Relaxed crystal structures

Ni2InAlO5 (P-6m2), relaxed in r2SCAN+U:
{"group": "P-6m2", "cell": {"a": 3.13, "c": 11.105}, "sites": [["Ni", "2g", 0, 0, 0.2567], ["In", "1c", "1/3", "2/3", 0], ["Al", "1d", "1/3", "2/3", 0.5], ["O", "1b", 0, 0, 0.5], ["O", "2h", "1/3", "2/3", 0.3273], ["O", "2i", "2/3", "1/3", 0.1165]]}

Ni2InAlO5 (C2/m), relaxed in r2SCAN+U:
{"group": "C2/m", "cell": {"a": 21.192, "b": 3.072, "c": 5.93, "beta": 98.1}, "sites": [["Al", "4i", 0.5547, 0, 0.7776], ["In", "4i", 0.0927, 0, 0.2981], ["Ni", "4i", 0.6997, 0, 0.0861], ["Ni", "4i", 0.7017, 0, 0.6123], ["O", "4i", 0.0112, 0, 0.755], ["O", "4i", 0.5994, 0, 0.0516], ["O", "4i", 0.6001, 0, 0.5504], ["O", "4i", 0.2053, 0, 0.8484], ["O", "4i", 0.1971, 0, 0.352]]}

Ni2InAlO5 (Cmcm), relaxed in r2SCAN+U:
{"group": "Cmcm", "cell": {"a": 2.914, "b": 9.671, "c": 12.417}, "sites": [["Al", "4a", 0, 0, 0], ["Ni", "8f", 0, 0.2669, 0.1063], ["In", "4c", 0, 0.5172, 0.25], ["O", "4c", 0, 0.175, 0.25], ["O", "8f", 0, 0.3742, 0.5406], ["O", "8f", 0, 0.0837, 0.6372]]}

Ni2InAlO5 (C2/m), relaxed in r2SCAN+U:
{"group": "C2/m", "cell": {"a": 10.415, "b": 5.996, "c": 24.224, "beta": 98.7}, "sites": [["Al", "2a", 0, 0, 0], ["Al", "4i", 0.2008, 0, 0.0975], ["Al", "4i", 0.6022, 0, 0.3003], ["Al", "4i", 0.8009, 0, 0.4003], ["Al", "2c", 0, 0, 0.5], ["In", "4i", 0.6812, 0, 0.0312], ["In", "4i", 0.4006, 0, 0.1992], ["In", "4i", 0.1202, 0, 0.3705], ["In", "4i", 0.4799, 0, 0.4248], ["Ni", "8j", 0.9503, 0.2528, 0.098], ["Ni", "4i", 0.9018, 0, 0.1992], ["Ni", "8j", 0.6504, 0.2504, 0.199], ["Ni", "8j", 0.3498, 0.2492, 0.3002], ["Ni", "4f", 0.25, 0.25, 0.5], ["O", "4i", 0.3404, 0, 0.0563], ["O", "4i", 0.8772, 0, 0.0487], ["O", "8j", 0.5959, 0.2917, 0.0508], ["O", "4i", 0.0578, 0, 0.1483], ["O", "4i", 0.5489, 0, 0.1488], ["O", "8j", 0.2921, 0.2385, 0.1454], ["O", "4i", 0.7416, 0, 0.2506], ["O", "4i", 0.2523, 0, 0.2493], ["O", "8j", 0.0086, 0.2601, 0.2524], ["O", "4i", 0.4598, 0, 0.3396], ["O", "4i", 0.9235, 0, 0.3509], ["O", "8j", 0.2048, 0.2911, 0.3485], ["O", "4i", 0.139, 0, 0.457], ["O", "4i", 0.6755, 0, 0.4484], ["O", "8j", 0.3975, 0.2865, 0.4511]]}

NiInAlO4 (Imma), relaxed in r2SCAN+U:
{"group": "Imma", "cell": {"a": 5.926, "b": 5.958, "c": 8.56}, "sites": [["In", "4e", 0, 0.25, 0.1182], ["Ni", "4b", 0, 0, 0.5], ["Al", "4d", 0.25, 0.25, 0.75], ["O", "8h", 0, 0.9647, 0.2551], ["O", "8i", 0.2683, 0.25, 0.9696]]}

Ni2InAlO5 (Pmma), relaxed in r2SCAN+U:
{"group": "Pmma", "cell": {"a": 5.925, "b": 3.067, "c": 42.181}, "sites": [["Al", "2f", 0.25, 0.5, 0.1282], ["Al", "2f", 0.25, 0.5, 0.9269], ["Al", "2f", 0.25, 0.5, 0.3294], ["Al", "2f", 0.25, 0.5, 0.7254], ["In", "2e", 0.25, 0, 0.0549], ["In", "2e", 0.25, 0, 0.8536], ["In", "2e", 0.25, 0, 0.2562], ["In", "2e", 0.25, 0, 0.652], ["Ni", "2b", 0, 0.5, 0], ["Ni", "4j", -0.0001, 0.5, 0.2013], ["Ni", "4j", 0.0118, 0.5, 0.402], ["Ni", "2e", 0.25, 0, 0.4515], ["Ni", "2e", 0.25, 0, 0.5494], ["Ni", "2d", 0, 0.5, 0.5], ["O", "2e", 0.25, 0, 0.0041], ["O", "4j", -0.0016, 0.5, 0.0505], ["O", "2e", 0.25, 0, 0.1063], ["O", "2e", 0.25, 0, 0.905], ["O", "4j", 0.0016, 0.5, 0.1509], ["O", "2e", 0.25, 0, 0.2054], ["O", "2e", 0.25, 0, 0.8027], ["O", "4j", -0.0017, 0.5, 0.2518], ["O", "2e", 0.25, 0, 0.3077], ["O", "2e", 0.25, 0, 0.7036], ["O", "4j", -0.0007, 0.5, 0.3518], ["O", "2e", 0.25, 0, 0.4041], ["O", "2e", 0.25, 0, 0.5999], ["O", "4j", -0.0036, 0.5, 0.4509], ["O", "2e", 0.25, 0, 0.5003]]}

Ni2InAlO5 (C2/m), relaxed in r2SCAN+U:
{"group": "C2/m", "cell": {"a": 10.391, "b": 5.914, "c": 24.728, "beta": 97.21}, "sites": [["In", "2a", 0, 0, 0], ["In", "4i", 0.2074, 0, 0.0987], ["In", "4i", 0.5909, 0, 0.3008], ["In", "4i", 0.7984, 0, 0.3989], ["In", "2c", 0, 0, 0.5], ["Al", "4i", 0.6769, 0, 0.0273], ["Al", "4i", 0.399, 0, 0.1997], ["Al", "4i", 0.1215, 0, 0.3738], ["Al", "4i", 0.4747, 0, 0.4258], ["Ni", "8j", 0.9489, 0.2572, 0.0999], ["Ni", "4i", 0.8991, 0, 0.1998], ["Ni", "8j", 0.649, 0.2501, 0.1997], ["Ni", "8j", 0.349, 0.2427, 0.2996], ["Ni", "4f", 0.25, 0.25, 0.5], ["O", "4i", 0.3541, 0, 0.0462], ["O", "4i", 0.848, 0, 0.052], ["O", "8j", 0.5993, 0.244, 0.0517], ["O", "4i", 0.0485, 0, 0.1495], ["O", "4i", 0.5353, 0, 0.1549], ["O", "8j", 0.3111, 0.2301, 0.1555], ["O", "4i", 0.7496, 0, 0.2502], ["O", "4i", 0.2627, 0, 0.2445], ["O", "8j", 0.9869, 0.2701, 0.2439], ["O", "4i", 0.4433, 0, 0.3527], ["O", "4i", 0.9508, 0, 0.3476], ["O", "8j", 0.1983, 0.2431, 0.3481], ["O", "4i", 0.1514, 0, 0.4479], ["O", "4i", 0.646, 0, 0.4508], ["O", "8j", 0.3972, 0.2443, 0.4505]]}

Ni2InAlO5 (C2), relaxed in r2SCAN+U:
{"group": "C2", "cell": {"a": 10.373, "b": 5.995, "c": 24.441, "beta": 98.19}, "sites": [["Al", "2a", 0, 0.0065, 0], ["Al", "4c", 0.9496, 0.2554, 0.0978], ["Ni", "4c", 0.9497, 0.75, 0.0977], ["Ni", "4c", 0.2037, 0.0032, 0.0982], ["In", "4c", 0.675, 0.0055, 0.0288], ["Al", "4c", 0.4041, -0.0082, 0.1946], ["Ni", "4c", 0.9032, -0.0023, 0.195], ["Ni", "4c", 0.652, 0.2454, 0.1931], ["Ni", "4c", 0.6513, 0.7462, 0.1947], ["In", "4c", 0.3529, 0.2434, 0.2953], ["Ni", "4c", 0.3529, 0.7468, 0.2951], ["Ni", "4c", 0.6028, -0.0042, 0.2955], ["In", "4c", 0.1277, -0.0046, 0.3747], ["Al", "4c", 0.8019, 0.0056, 0.3997], ["In", "4c", 0.4797, -0.0008, 0.4242], ["Al", "2b", 0, 0, 0.5], ["Ni", "4c", 0.2502, 0.2516, 0.4996], ["O", "4c", 0.3595, 0.9856, 0.0564], ["O", "4c", 0.8732, 0.0214, 0.0508], ["O", "4c", 0.589, 0.2941, 0.0475], ["O", "4c", 0.5822, 0.7267, 0.0516], ["O", "4c", 0.0459, 0.0139, 0.1451], ["O", "4c", 0.5367, 0.983, 0.1472], ["O", "4c", 0.3127, 0.223, 0.1516], ["O", "4c", 0.3183, 0.7641, 0.1474], ["O", "4c", 0.7503, 0.0001, 0.2435], ["O", "4c", 0.2645, -0.0115, 0.2387], ["O", "4c", 0.9939, 0.2692, 0.2408], ["O", "4c", 0.9975, 0.7209, 0.2391], ["O", "4c", 0.4543, 0.9864, 0.34], ["O", "4c", 0.9309, 0.0035, 0.3499], ["O", "4c", 0.2135, 0.2816, 0.3512], ["O", "4c", 0.2156, 0.7171, 0.3488], ["O", "4c", 0.1413, 0.0012, 0.459], ["O", "4c", 0.6757, 0.0031, 0.4477], ["O", "4c", 0.3996, 0.289, 0.4506], ["O", "4c", 0.399, 0.7132, 0.4512]]}

Ni2InAlO5 (Cm), relaxed in r2SCAN+U:
{"group": "Cm", "cell": {"a": 10.412, "b": 5.946, "c": 24.604, "beta": 98.78}, "sites": [["In", "2a", 0.5, 0, 0], ["In", "2a", 0.416, 0, 0.2677], ["In", "2a", 0.7753, 0, 0.3194], ["In", "2a", 0.8138, 0, 0.4708], ["In", "2a", 0.1712, 0, 0.5179], ["In", "2a", 0.2124, 0, 0.6702], ["In", "2a", 0.5694, 0, 0.7194], ["In", "2a", 0.094, 0, 0.7975], ["Al", "2a", 0.7044, 0, 0.0997], ["Al", "2a", 0.8968, 0, 0.1961], ["Al", "2a", 0.0962, 0, 0.2948], ["Al", "2a", 0.2947, 0, 0.3939], ["Al", "2a", 0.492, 0, 0.4944], ["Al", "2a", 0.6895, 0, 0.5942], ["Al", "2a", 0.8848, 0, 0.6946], ["Al", "2a", 0.2968, 0, 0.899], ["Ni", "4b", 0.2491, 0.2494, -0.0008], ["Ni", "2a", 0.2025, 0, 0.1009], ["Ni", "4b", 0.95, 0.2477, 0.0991], ["Ni", "4b", 0.6473, 0.2465, 0.1957], ["Ni", "4b", 0.044, 0.2509, 0.3941], ["Ni", "4b", 0.441, 0.2506, 0.595], ["Ni", "4b", 0.8446, 0.2519, 0.799], ["Ni", "2a", 0.7975, 0, 0.8993], ["Ni", "4b", 0.5472, 0.2506, 0.8993], ["O", "2a", 0.3467, 0, 0.0506], ["O", "2a", 0.8344, 0, 0.0535], ["O", "4b", 0.6139, 0.2322, 0.0555], ["O", "2a", 0.0381, 0, 0.1495], ["O", "2a", 0.5652, 0, 0.142], ["O", "4b", 0.7998, 0.2202, 0.1467], ["O", "2a", 0.7569, 0, 0.2359], ["O", "2a", 0.2198, 0, 0.2465], ["O", "4b", 0.0008, 0.2117, 0.2435], ["O", "2a", 0.4333, 0, 0.3525], ["O", "2a", 0.971, 0, 0.3422], ["O", "4b", 0.1919, 0.2144, 0.3456], ["O", "2a", 0.1546, 0, 0.4345], ["O", "2a", 0.6177, 0, 0.4468], ["O", "4b", 0.3964, 0.2146, 0.4431], ["O", "2a", 0.8307, 0, 0.5542], ["O", "2a", 0.3671, 0, 0.5423], ["O", "4b", 0.5879, 0.215, 0.5455], ["O", "2a", 0.5509, 0, 0.6354], ["O", "2a", 0.0152, 0, 0.6482], ["O", "4b", 0.791, 0.2122, 0.6431], ["O", "2a", 0.2508, 0, 0.754], ["O", "2a", 0.7647, 0, 0.7461], ["O", "4b", 0.9743, 0.2236, 0.7431], ["O", "2a", 0.9448, 0, 0.8501], ["O", "2a", 0.4322, 0, 0.8544], ["O", "4b", 0.2056, 0.2313, 0.8542], ["O", "2a", 0.6505, 0, 0.9485], ["O", "2a", 0.1634, 0, 0.9442], ["O", "4b", 0.3875, 0.2293, 0.9441]]}

Ni2InAlO5 (P21/m), relaxed in r2SCAN+U:
{"group": "P2_1/m", "cell": {"a": 5.901, "b": 3.081, "c": 42.066, "beta": 91.1}, "sites": [["Al", "2e", 0.8642, 0.25, 0.1028], ["Al", "2e", 0.3622, 0.25, 0.0492], ["Al", "2e", 0.0951, 0.75, 0.2549], ["Al", "2e", 0.5899, 0.75, 0.2008], ["In", "2e", 0.3722, 0.75, 0.1224], ["In", "2e", 0.8541, 0.75, 0.0295], ["In", "2e", 0.5962, 0.25, 0.2741], ["In", "2e", 0.0799, 0.25, 0.1814], ["Ni", "2e", 0.3417, 0.75, 0.3281], ["Ni", "2e", 0.8666, 0.75, 0.328], ["Ni", "2e", 0.1102, 0.25, 0.3777], ["Ni", "2e", 0.6103, 0.25, 0.3768], ["Ni", "2e", 0.3668, 0.75, 0.4263], ["Ni", "2e", 0.8654, 0.75, 0.4263], ["Ni", "2e", 0.1221, 0.25, 0.4755], ["Ni", "2e", 0.622, 0.25, 0.4754], ["O", "2e", 0.8755, 0.75, 0.0815], ["O", "2e", 0.3509, 0.75, 0.0704], ["O", "2e", 0.1131, 0.25, 0.1277], ["O", "2e", 0.6087, 0.25, 0.1229], ["O", "2e", 0.1136, 0.25, 0.0242], ["O", "2e", 0.6175, 0.25, 0.029], ["O", "2e", 0.0954, 0.25, 0.2334], ["O", "2e", 0.5825, 0.25, 0.2222], ["O", "2e", 0.348, 0.75, 0.2779], ["O", "2e", 0.8461, 0.75, 0.2773], ["O", "2e", 0.3398, 0.75, 0.1762], ["O", "2e", 0.8435, 0.75, 0.1803], ["O", "2e", 0.1044, 0.25, 0.3301], ["O", "2e", 0.6046, 0.25, 0.3262], ["O", "2e", 0.3638, 0.75, 0.3771], ["O", "2e", 0.8566, 0.75, 0.3771], ["O", "2e", 0.1161, 0.25, 0.4265], ["O", "2e", 0.6161, 0.25, 0.4262], ["O", "2e", 0.3723, 0.75, 0.4754], ["O", "2e", 0.8718, 0.75, 0.4754]]}

Ni2InAlO5 (P-1), relaxed in r2SCAN+U:
{"group": "P-1", "cell": {"a": 10.838, "b": 6.088, "c": 5.92, "alpha": 90.07, "beta": 98.26, "gamma": 81.77}, "sites": [["Al", "2i", 0.1056, 0.2315, 0.7737], ["Al", "2i", 0.1099, 0.7147, 0.7815], ["In", "2i", 0.1729, 0.9531, 0.3043], ["Ni", "2i", 0.1773, 0.4579, 0.3036], ["In", "2i", 0.389, 0.1596, 0.0889], ["Ni", "2i", 0.3918, 0.6489, 0.0939], ["Ni", "2i", 0.3953, 0.1567, 0.6003], ["Ni", "2i", 0.3947, 0.6471, 0.6021], ["O", "2i", 0.0273, 0.9925, 0.7538], ["O", "2i", 0.0169, 0.4976, 0.7522], ["O", "2i", 0.1902, 0.2082, 0.0574], ["O", "2i", 0.1989, 0.6941, 0.0598], ["O", "2i", 0.2006, 0.2068, 0.5504], ["O", "2i", 0.2004, 0.6913, 0.5519], ["O", "2i", 0.408, 0.8965, 0.8434], ["O", "2i", 0.4159, 0.4001, 0.8448], ["O", "2i", 0.3924, 0.9019, 0.3529], ["O", "2i", 0.3955, 0.4039, 0.355]]}

Ni2InAlO5 (C2/m), relaxed in r2SCAN+U:
{"group": "C2/m", "cell": {"a": 25.805, "b": 3.065, "c": 11.808, "beta": 125.19}, "sites": [["Al", "4i", 0.5568, 0, 0.4415], ["Al", "4i", 0.5501, 0, 0.942], ["Ni", "4i", 0.0875, 0, 0.2407], ["In", "4i", 0.0883, 0, 0.7391], ["In", "4i", 0.694, 0, 0.2394], ["Ni", "4i", 0.6966, 0, 0.7424], ["Ni", "4i", 0.6956, 0, 0.4997], ["Ni", "4i", 0.7005, 0, -0.0014], ["O", "4i", 0.0129, 0, 0.3924], ["O", "4i", 0.0092, 0, 0.8823], ["O", "4i", 0.5949, 0, 0.1258], ["O", "4i", 0.5995, 0, 0.6265], ["O", "4i", 0.6002, 0, 0.3705], ["O", "4i", 0.6003, 0, 0.8792], ["O", "4i", 0.2041, 0, 0.6302], ["O", "4i", 0.2071, 0, 0.126], ["O", "4i", 0.1987, 0, 0.3774], ["O", "4i", 0.1965, 0, 0.8721]]}

Ni2InAlO5 (P21), relaxed in r2SCAN+U:
{"group": "P2_1", "cell": {"a": 6.09, "b": 5.928, "c": 21.192, "beta": 89.91}, "sites": [["In", "2a", 0.7462, 0, -0.0001], ["In", "2a", -0.0014, 0.25, 0.1155], ["In", "2a", -0.005, 0.7425, 0.287], ["In", "2a", 0.2526, 0.0149, 0.3961], ["Al", "2a", 0.2571, 0.7548, 0.1468], ["Al", "2a", 0.7415, 0.745, 0.1464], ["Al", "2a", 0.2578, 0.2543, 0.2539], ["Al", "2a", 0.7409, 0.2471, 0.2564], ["Ni", "2a", 0.253, 0, 0.0001], ["Ni", "2a", 0.4998, 0.2501, 0.1114], ["Ni", "2a", 0.5018, 0.7444, 0.2898], ["Ni", "2a", 0.7488, 0.0109, 0.3982], ["Ni", "2a", 0.2525, 0.4998, 0.3985], ["Ni", "2a", 0.7479, 0.4969, 0.3978], ["Ni", "2a", -0.0002, 0.2544, 0.5014], ["Ni", "2a", 0.5002, 0.2544, 0.502], ["O", "2a", 0, 0.2499, 0.0098], ["O", "2a", 0.4999, 0.2499, 0.0114], ["O", "2a", 0.2539, 0.0022, 0.0996], ["O", "2a", 0.7433, 0.0005, 0.1023], ["O", "2a", 0.2555, 0.4991, 0.1026], ["O", "2a", 0.745, 0.4982, 0.099], ["O", "2a", -0.0013, 0.7499, 0.1872], ["O", "2a", 0.4996, 0.7488, 0.1923], ["O", "2a", -0.0019, 0.2529, 0.215], ["O", "2a", 0.5016, 0.2508, 0.2094], ["O", "2a", 0.255, -0.0073, 0.2962], ["O", "2a", 0.7437, -0.0069, 0.3012], ["O", "2a", 0.2556, 0.5032, 0.3011], ["O", "2a", 0.7409, 0.5015, 0.3011], ["O", "2a", -0.0038, 0.2588, 0.406], ["O", "2a", 0.5052, 0.2594, 0.4069], ["O", "2a", -0.0015, 0.7515, 0.3971], ["O", "2a", 0.502, 0.7517, 0.3984], ["O", "2a", 0.249, 0.0048, 0.5004], ["O", "2a", 0.751, 0.0044, 0.5]]}

Ni2InAlO5 (P-1), relaxed in r2SCAN+U:
{"group": "P-1", "cell": {"a": 5.906, "b": 6.128, "c": 21.11, "alpha": 89.93, "beta": 90.86, "gamma": 90.07}, "sites": [["In", "2i", 0.853, 0.3744, 0.0592], ["In", "2i", 0.8521, 0.8751, 0.0585], ["In", "2i", 0.3737, 0.3697, 0.2383], ["In", "2i", 0.1078, 0.6282, 0.3473], ["Al", "2i", 0.3624, 0.1202, 0.0975], ["Al", "2i", 0.3613, 0.6292, 0.098], ["Al", "2i", 0.8683, 0.1201, 0.2071], ["Al", "2i", 0.8616, 0.6272, 0.2045], ["Ni", "2i", 0.3713, 0.8767, 0.2405], ["Ni", "2i", 0.1121, 0.1237, 0.3495], ["Ni", "2i", 0.6252, 0.1228, 0.3489], ["Ni", "2i", 0.6218, 0.6278, 0.3497], ["Ni", "2i", 0.8693, 0.3721, 0.4515], ["Ni", "2i", 0.8694, 0.8782, 0.4527], ["Ni", "2i", 0.3765, 0.3726, 0.4507], ["Ni", "2i", 0.3766, 0.8776, 0.4501], ["O", "2i", 0.1125, 0.1245, 0.0486], ["O", "2i", 0.1123, 0.6253, 0.0486], ["O", "2i", 0.6154, 0.1249, 0.056], ["O", "2i", 0.6164, 0.6243, 0.0574], ["O", "2i", 0.3526, 0.3739, 0.1386], ["O", "2i", 0.3552, 0.8751, 0.142], ["O", "2i", 0.8632, 0.3722, 0.1639], ["O", "2i", 0.8655, 0.8757, 0.1618], ["O", "2i", 0.1245, 0.1186, 0.2525], ["O", "2i", 0.1252, 0.6293, 0.2474], ["O", "2i", 0.615, 0.1161, 0.2516], ["O", "2i", 0.6137, 0.6299, 0.2516], ["O", "2i", 0.8639, 0.3715, 0.3566], ["O", "2i", 0.8634, 0.8801, 0.3578], ["O", "2i", 0.3713, 0.3738, 0.3489], ["O", "2i", 0.3717, 0.877, 0.3498], ["O", "2i", 0.1265, 0.1254, 0.4497], ["O", "2i", 0.1268, 0.6247, 0.4512], ["O", "2i", 0.6199, 0.1254, 0.4509], ["O", "2i", 0.6198, 0.6249, 0.4503]]}

NiInAlO4 (P2221), relaxed in r2SCAN+U:
{"group": "P222_1", "cell": {"a": 6.127, "b": 8.49, "c": 5.94}, "sites": [["Ni", "2a", 0.2468, 0, 0], ["Ni", "2c", 0, 0.2776, 0.25], ["In", "2a", 0.7541, 0, 0], ["In", "2d", 0.5, 0.2869, 0.25], ["Al", "4e", 0.2418, 0.3647, 0.7542], ["O", "2c", 0, 0.0281, 0.25], ["O", "2c", 0, 0.5218, 0.25], ["O", "2d", 0.5, 0.0239, 0.25], ["O", "2d", 0.5, 0.5351, 0.25], ["O", "4e", 0.244, 0.255, 0.4985], ["O", "4e", 0.2456, 0.2477, 0.0022]]}

Ni2InAlO5 (P21), relaxed in HSE06:
{"group": "P2_1", "cell": {"a": 6.079, "b": 5.913, "c": 21.15, "beta": 89.9}, "sites": [["In", "2a", 0.746, 0, -0.0001], ["In", "2a", -0.0014, 0.25, 0.1156], ["In", "2a", -0.0051, 0.7426, 0.2872], ["In", "2a", 0.2528, 0.015, 0.3964], ["Al", "2a", 0.257, 0.7549, 0.1468], ["Al", "2a", 0.7414, 0.7448, 0.1464], ["Al", "2a", 0.2576, 0.2547, 0.2544], ["Al", "2a", 0.7409, 0.2468, 0.2569], ["Ni", "2a", 0.2527, 0, 0.0001], ["Ni", "2a", 0.4998, 0.2501, 0.1115], ["Ni", "2a", 0.5017, 0.7445, 0.29], ["Ni", "2a", 0.7491, 0.0107, 0.3991], ["Ni", "2a", 0.2524, 0.4999, 0.3994], ["Ni", "2a", 0.748, 0.4961, 0.3979], ["Ni", "2a", -0.0001, 0.2543, 0.5015], ["Ni", "2a", 0.5001, 0.2543, 0.5021], ["O", "2a", 0, 0.2499, 0.0098], ["O", "2a", 0.4998, 0.2499, 0.0114], ["O", "2a", 0.2536, 0.0026, 0.0995], ["O", "2a", 0.7437, 0.0009, 0.1022], ["O", "2a", 0.255, 0.4987, 0.1025], ["O", "2a", 0.7452, 0.4978, 0.0989], ["O", "2a", -0.0014, 0.7498, 0.1873], ["O", "2a", 0.4995, 0.7487, 0.1923], ["O", "2a", -0.0019, 0.2528, 0.2152], ["O", "2a", 0.5015, 0.2508, 0.2098], ["O", "2a", 0.2545, -0.0074, 0.2966], ["O", "2a", 0.744, -0.0074, 0.3019], ["O", "2a", 0.255, 0.504, 0.3017], ["O", "2a", 0.7412, 0.5021, 0.3014], ["O", "2a", -0.0035, 0.2586, 0.4065], ["O", "2a", 0.505, 0.2591, 0.4073], ["O", "2a", -0.0011, 0.7517, 0.3977], ["O", "2a", 0.5018, 0.7516, 0.399], ["O", "2a", 0.2492, 0.0045, 0.5005], ["O", "2a", 0.7507, 0.0044, 0.5]]}

Ni2InAlO5 (C2/m), relaxed in HSE06:
{"group": "C2/m", "cell": {"a": 10.383, "b": 5.968, "c": 24.431, "beta": 98.59}, "sites": [["Al", "2a", 0, 0, 0], ["Al", "4i", 0.2005, 0, 0.0978], ["In", "4i", 0.5959, 0, 0.2956], ["Al", "4i", 0.8046, 0, 0.3997], ["Al", "2c", 0, 0, 0.5], ["In", "4i", 0.6807, 0, 0.0287], ["Al", "4i", 0.392, 0, 0.1947], ["In", "4i", 0.1211, 0, 0.3747], ["In", "4i", 0.4781, 0, 0.4241], ["Ni", "8j", 0.9485, 0.2546, 0.0982], ["Ni", "4i", 0.894, 0, 0.1935], ["Ni", "8j", 0.6457, 0.2518, 0.1949], ["Ni", "8j", 0.3463, 0.2484, 0.2953], ["Ni", "4f", 0.25, 0.25, 0.5], ["O", "4i", 0.3396, 0, 0.0565], ["O", "4i", 0.8765, 0, 0.0485], ["O", "8j", 0.596, 0.2889, 0.051], ["O", "4i", 0.0575, 0, 0.1451], ["O", "4i", 0.5307, 0, 0.152], ["O", "8j", 0.2968, 0.2192, 0.1475], ["O", "4i", 0.7475, 0, 0.2437], ["O", "4i", 0.2599, 0, 0.2407], ["O", "8j", 0.983, 0.2672, 0.2391], ["O", "4i", 0.44, 0, 0.3401], ["O", "4i", 0.9258, 0, 0.3481], ["O", "8j", 0.2142, 0.2774, 0.3508], ["O", "4i", 0.1407, 0, 0.459], ["O", "4i", 0.6749, 0, 0.447], ["O", "8j", 0.3993, 0.2875, 0.4511]]}

Ni2InAlO5 (P-1), relaxed in r2SCAN+U:
{"group": "P-1", "cell": {"a": 6.091, "b": 6.648, "c": 10.796, "alpha": 93.08, "beta": 98.08, "gamma": 117.12}, "sites": [["Ni", "2i", 0.1025, 0.4125, 0.1073], ["Ni", "2i", 0.191, 0.7899, 0.6783], ["Ni", "2i", 0.3496, 0.8926, 0.1037], ["Ni", "2i", 0.3894, 0.5946, 0.8942], ["In", "2i", 0.1589, 0.1102, 0.8914], ["In", "2i", 0.3213, 0.2162, 0.3275], ["Al", "2i", 0.157, 0.2777, 0.6049], ["Al", "2i", 0.3315, 0.7238, 0.3881], ["O", "2i", 0.0249, 0.3511, 0.9137], ["O", "2i", 0.0687, 0.0384, 0.6906], ["O", "2i", 0.126, 0.7502, 0.4814], ["O", "2i", 0.1666, 0.4456, 0.3002], ["O", "2i", 0.2291, 0.1502, 0.1067], ["O", "2i", 0.277, 0.8504, 0.8966], ["O", "2i", 0.3138, 0.5482, 0.7007], ["O", "2i", 0.3896, 0.2657, 0.5269], ["O", "2i", 0.4331, 0.9567, 0.2983], ["O", "2i", 0.4617, 0.6416, 0.0867]]}
